Relaxed surfaces of IrSiAl (Cmce)

Miller indices refer to the conventional cell with roughly a = 10.3 Å, b = 8.2 Å, c = 8.3 Å. A slab's termination, or an adsorbate's site, needn't be the most stable one. Unless it was free, the lattice is the bulk crystal's, which may come from another functional.

A (110) slab (16 Al, 16 Ir and 16 Si atoms), relaxed in r2SCAN:
48
Lattice="6.6403 0 0 0 8.3029 0 0 0 26.2695" pbc="T T F"
Al 3.364 0.41 7.316
Si 6.623 1.893 7.44
Al 3.667 4.577 7.54
Si 0.413 6.396 7.795
Ir 2.199 2.536 8.026
Ir 6.077 4.149 8.082
Ir 5.523 8.268 8.465
Si 4.532 2.261 8.728
Ir 2.807 6.652 8.674
Al 1.289 0.324 8.904
Al 1.577 4.595 9.277
Si 5.042 6.01 9.36
Si 2.454 2.258 10.411
Al 5.91 3.709 10.485
Al 6.208 7.86 10.83
Si 2.961 6.046 11.008
Ir 4.707 1.581 11.14
Ir 1.989 0.017 11.304
Ir 1.403 4.16 11.743
Ir 5.332 5.732 11.895
Si 0.434 1.892 11.995
Al 3.82 3.715 12.16
Al 4.127 7.848 12.528
Si 0.95 6.427 12.614
Al 1.839 0.455 13.741
Si 5.016 1.876 13.655
Al 2.146 4.588 14.11
Si 5.532 6.411 14.274
Ir 0.635 2.57 14.375
Ir 4.564 4.143 14.527
Ir 3.977 8.286 14.966
Ir 1.259 6.722 15.13
Si 3.006 2.257 15.262
Al 6.398 0.443 15.44
Al 0.056 4.594 15.784
Si 3.512 6.044 15.858
Si 0.924 2.293 16.91
Al 4.389 3.707 16.992
Al 4.677 7.978 17.365
Si 1.434 6.042 17.541
Ir 3.159 1.651 17.595
Ir 0.443 0.035 17.805
Ir 6.53 4.153 18.187
Ir 3.767 5.767 18.243
Si 5.553 1.907 18.475
Al 2.299 3.726 18.73
Si 5.984 6.409 18.83
Al 2.602 7.893 18.953

A (101) slab (32 Al, 32 Ir and 32 Si atoms), relaxed in r2SCAN:
96
Lattice="8.2921 0 0 0 13.2873 0 0 0 26.3156" pbc="T T F"
Al 1.82 1.356 7.209
Al 6.472 7.999 7.209
Si 0.456 4.797 7.516
Si 7.836 11.44 7.516
Si 4.584 5.126 7.627
Si 3.709 11.77 7.627
Al 6.439 1.882 7.794
Al 1.853 8.526 7.794
Ir 2.553 3.643 7.955
Ir 5.739 10.286 7.955
Ir 4.095 0.919 8.186
Ir 4.197 7.563 8.186
Ir 0.002 0.323 8.55
Ir 8.29 6.967 8.55
Ir 6.677 4.208 8.667
Al 2.341 6.036 8.673
Ir 1.615 10.852 8.667
Al 5.951 12.68 8.673
Si 0.371 2.745 8.949
Si 7.921 9.389 8.949
Si 4.553 3.045 9.225
Si 3.739 9.688 9.225
Al 6.015 6.506 9.441
Al 2.277 13.15 9.441
Al 2.319 3.892 10.38
Al 5.973 10.536 10.38
Si 4.549 0.771 10.565
Si 3.743 7.414 10.565
Si 0.385 1.005 10.85
Si 7.907 7.648 10.85
Al 5.98 4.412 11.075
Al 2.312 11.056 11.075
Ir 1.596 6.188 11.154
Ir 6.696 12.832 11.154
Ir 0.007 3.465 11.305
Ir 8.285 10.108 11.305
Ir 4.144 2.881 11.77
Ir 4.148 9.525 11.77
Ir 2.547 0.149 11.923
Ir 5.745 6.793 11.923
Al 6.457 1.912 11.976
Al 1.835 8.555 11.976
Si 3.751 5.345 12.207
Si 4.541 11.989 12.207
Si 7.888 5.577 12.498
Si 0.404 12.221 12.498
Al 1.835 2.464 12.662
Al 6.457 9.108 12.662
Al 1.835 6.457 13.653
Al 6.457 13.1 13.653
Si 7.888 3.344 13.817
Si 0.404 9.988 13.817
Si 3.751 3.576 14.108
Si 4.541 10.22 14.108
Al 1.835 0.366 14.339
Al 6.457 7.009 14.339
Ir 5.745 2.128 14.393
Ir 2.547 8.772 14.393
Ir 4.144 6.04 14.545
Ir 4.148 12.683 14.545
Ir 0.007 5.456 15.011
Ir 8.285 12.1 15.011
Ir 1.596 2.733 15.161
Al 5.98 4.509 15.24
Ir 6.696 9.377 15.161
Al 2.312 11.153 15.24
Si 7.907 1.273 15.466
Si 0.385 7.917 15.466
Si 3.743 1.507 15.75
Si 4.549 8.151 15.75
Al 2.319 5.029 15.935
Al 5.973 11.673 15.935
Al 6.015 2.415 16.875
Al 2.277 9.059 16.875
Si 4.553 5.876 17.091
Si 3.739 12.52 17.091
Si 0.371 6.176 17.366
Si 7.921 12.82 17.366
Al 2.341 2.885 17.643
Ir 6.677 4.713 17.648
Al 5.951 9.529 17.643
Ir 1.615 11.357 17.648
Ir 8.29 1.954 17.766
Ir 0.002 8.598 17.766
Ir 4.197 1.358 18.129
Ir 4.095 8.002 18.129
Ir 2.553 5.279 18.36
Ir 5.739 11.922 18.36
Al 1.853 0.395 18.522
Al 6.439 7.039 18.522
Si 4.584 3.795 18.688
Si 3.709 10.439 18.688
Si 0.456 4.125 18.8
Si 7.836 10.768 18.8
Al 6.472 0.922 19.106
Al 1.82 7.565 19.106

A (211) slab (48 Al, 48 Ir and 48 Si atoms), relaxed in r2SCAN:
144
Lattice="11.7344 0 0 -0.0152 15.6624 0 0 0 24.9759" pbc="T T F"
Ir 0.096 1.757 7.346
Si 1.351 3.922 7.329
Al 10.511 3.909 7.316
Al 1.475 7.828 7.302
Al 2.048 0.175 7.455
Si 9.887 0.282 7.458
Al 3.87 4.24 7.495
Si 4.496 7.802 7.545
Al 10.721 12.035 7.494
Ir 5.763 14.205 7.534
Ir 11.678 14.33 7.499
Al 6.962 8.125 7.623
Si 6.789 11.945 7.566
Si 10.733 8.214 7.727
Ir 0.634 10.178 7.744
Si 4.581 0.639 7.824
Al 7.279 0.636 7.771
Si 7.695 4.304 7.803
Ir 5.334 10.066 7.796
Al 4.1 12.347 7.795
Si 1.575 12.481 7.764
Ir 5.785 5.836 7.95
Ir 0.031 5.993 7.965
Ir 5.901 2.728 8.09
Ir 8.782 11.795 9.116
Ir 2.956 8.595 9.25
Ir 8.813 8.565 9.245
Al 7.454 13.923 9.219
Si 10.073 13.986 9.238
Al 10.385 2.074 9.281
Si 1.361 2.17 9.31
Si 3.954 6.204 9.415
Al 7.793 6.31 9.365
Si 6.978 10.177 9.48
Al 10.707 10.199 9.474
Al 3.965 2.532 9.618
Si 7.7 2.516 9.648
Ir 2.272 4.428 9.648
Ir 9.471 4.427 9.594
Al 1.008 14.345 9.639
Si 4.79 14.358 9.667
Si 10.429 6.702 9.801
Al 1.35 6.771 9.843
Si 1.632 10.671 9.799
Ir 2.937 0.269 9.904
Ir 8.767 0.288 9.907
Al 4.27 10.652 9.917
Ir 2.951 12.789 10.076
Ir 5.871 6.069 11.042
Al 4.528 8.212 11.139
Ir 11.73 2.93 11.243
Si 7.166 8.246 11.19
Al 7.443 12.101 11.227
Si 10.107 12.184 11.235
Ir 5.871 2.946 11.28
Si 1.046 0.629 11.399
Al 4.875 0.655 11.409
Si 3.975 4.499 11.44
Al 7.818 4.51 11.42
Al 9.78 8.687 11.548
Ir 11.042 14.441 11.546
Si 1.873 8.702 11.555
Al 0.983 12.556 11.634
Si 4.804 12.584 11.65
Ir 6.538 14.437 11.55
Si 7.47 1.059 11.795
Al 10.121 1.118 11.82
Si 10.428 4.956 11.781
Ir -0.009 10.274 11.753
Ir 5.858 10.255 11.795
Al 1.322 4.986 11.867
Ir 11.724 7.119 11.951
Ir 2.925 0.435 13.025
Al 1.592 2.568 13.109
Si 4.221 2.598 13.195
Al 4.528 6.436 13.156
Si 7.179 6.495 13.181
Ir 2.908 12.942 13.223
Ir 8.776 12.962 13.181
Si 9.83 10.633 13.326
Al 1.917 10.66 13.342
Ir 3.592 8.776 13.43
Ir 8.096 8.779 13.426
Si 1.026 14.515 13.421
Al 4.854 14.529 13.428
Si 10.674 3.055 13.536
Al 6.831 3.044 13.556
Si 1.869 6.925 13.577
Al 9.775 6.899 13.567
Ir 2.919 4.624 13.733
Ir 8.778 4.608 13.696
Si 4.526 11.032 13.74
Al 7.191 11.115 13.749
Si 7.468 14.97 13.786
Al 10.106 15.004 13.837
Ir 8.778 1.485 13.934
Ir 11.682 10.428 14.9
Al 1.564 0.783 15.133
Ir 5.882 7.266 15.069
Ir 11.712 7.285 15.072
Al 10.364 12.564 15.058
Si 4.22 0.852 15.175
Si 1.267 12.546 15.177
Ir 0.643 3.126 15.328
Si 6.949 5.038 15.328
Al 1.892 8.872 15.337
Si 9.844 8.859 15.309
Ir 5.178 3.127 15.382
Al 10.684 5.022 15.358
Al 3.927 13.017 15.502
Si 7.656 13.039 15.496
Al 6.856 1.244 15.611
Si 10.695 1.35 15.561
Si 1.553 5.384 15.666
Al 4.264 5.48 15.695
Si 4.561 9.23 15.738
Ir 11.677 14.621 15.726
Ir 5.821 14.651 15.731
Al 7.179 9.293 15.757
Ir 5.852 11.421 15.86
Ir 8.748 4.826 16.886
Ir 2.884 1.561 17.01
Ir 8.864 1.718 17.026
Si 6.954 3.25 17.173
Al 7.37 6.918 17.205
Si 10.068 6.915 17.152
Si 1.325 10.735 17.212
Al 10.533 10.869 17.181
Ir 2.266 13.039 17.232
Ir 9.3 13.151 17.18
Si 3.901 15.002 17.249
Ir 8.87 9.012 17.442
Si 7.845 11.271 17.41
Al 7.672 15.091 17.353
Si 10.138 15.414 17.431
Al 10.779 3.314 17.481
Si 4.762 7.272 17.517
Al 0.867 7.379 17.521
Ir 2.955 8.886 17.477
Al 3.913 11.182 17.482
Si 1.563 3.632 17.647
Ir 2.819 5.797 17.63
Al 4.138 3.645 17.66
Al 1.425 15.389 17.674

A (221) slab (32 Al, 32 Ir and 32 Si atoms), relaxed in r2SCAN:
96
Lattice="6.6403 0 0 1.4628 17.8242 0 0 0 27.1483" pbc="T T F"
Al 5.24 0.272 7.816
Ir 2.988 1.061 7.844
Si 4.566 2.885 7.801
Al 1.048 4.623 8.231
Si 2.423 17.772 8.203
Al 4.709 14.458 8.325
Ir 0.199 2.246 8.6
Si 7.876 15.713 8.744
Ir 3.491 4.875 8.877
Al 2.574 10.545 8.906
Ir 4.413 12.076 9.02
Si 4.026 7.201 9.083
Si 6.598 11.197 9.212
Al 7.32 8.665 9.329
Ir 6.789 13.678 9.327
Si 2.465 2.721 9.405
Ir 6.225 6.376 9.375
Al 2.614 13.665 9.571
Ir 3.53 16.193 9.693
Al 5.624 4.011 9.837
Al 3.619 0.391 10.051
Si 1.901 6.418 10.126
Si 5.908 15.665 10.336
Ir 7.5 17.664 10.369
Ir 2.876 8.641 10.688
Si 4.533 10.57 10.77
Si 0.378 2.047 10.955
Al 5.347 8.078 11.025
Al 3.323 4.427 11.273
Al 7.65 12.38 11.272
Ir 6.875 9.993 11.56
Si 6.512 5.788 11.718
Al 3.002 17.626 11.687
Ir 2.74 2.015 11.837
Si 3.83 15.014 11.83
Ir 3.452 12.617 11.862
Si 4.987 1.095 12.262
Ir 5.455 3.534 12.284
Ir 6.111 14.136 12.307
Si 2.469 10.403 12.404
Al 7.339 16.341 12.462
Ir 2.121 6.156 12.644
Al 1.235 3.804 12.833
Al 5.588 11.71 12.861
Al 3.631 8.151 13.093
Si 1.856 14.096 13.174
Si 4.492 5.559 13.337
Ir 6.05 7.566 13.371
Si 2.937 0.497 13.811
Ir 2.842 16.314 13.777
Si 7.036 9.784 13.974
Al 5.261 15.729 14.055
Al 6.194 2.252 14.316
Al 3.304 12.169 14.287
Ir 6.771 17.724 14.504
Al 1.553 7.539 14.687
Si 6.423 13.477 14.744
Ir 2.781 9.744 14.842
Ir 1.974 2.522 14.864
Si 2.442 4.96 14.886
Ir 4.689 4.04 15.312
Si 5.063 8.865 15.318
Ir 5.44 11.263 15.286
Si 0.918 0.268 15.431
Al 5.89 6.253 15.461
Ir 2.017 13.887 15.588
Al 4.107 1.628 15.875
Al 1.242 11.5 15.876
Al 3.545 15.802 16.123
Si 0.411 4.008 16.193
Si 4.359 13.309 16.379
Ir 6.016 15.238 16.46
Ir 1.392 6.215 16.779
Si 2.984 8.215 16.813
Si 6.991 17.462 17.023
Al 3.81 5.665 17.098
Al 1.806 2.045 17.311
Ir 5.362 7.687 17.455
Al 6.278 10.215 17.578
Si 4.964 3.334 17.744
Ir 2.103 10.202 17.821
Al 1.572 15.214 17.82
Ir 2.667 17.504 17.774
Si 2.294 12.682 17.936
Ir 4.479 11.804 18.128
Si 4.866 16.678 18.065
Al 6.318 13.335 18.242
Ir 3.938 1.18 18.272
Si 1.016 8.167 18.405
Ir 0.59 3.81 18.549
Al 4.183 9.422 18.823
Al 6.382 1.432 18.917
Si 6.469 6.108 18.946
Si 2.863 3.171 19.348
Ir 4.441 4.994 19.304
Al 2.189 5.783 19.332
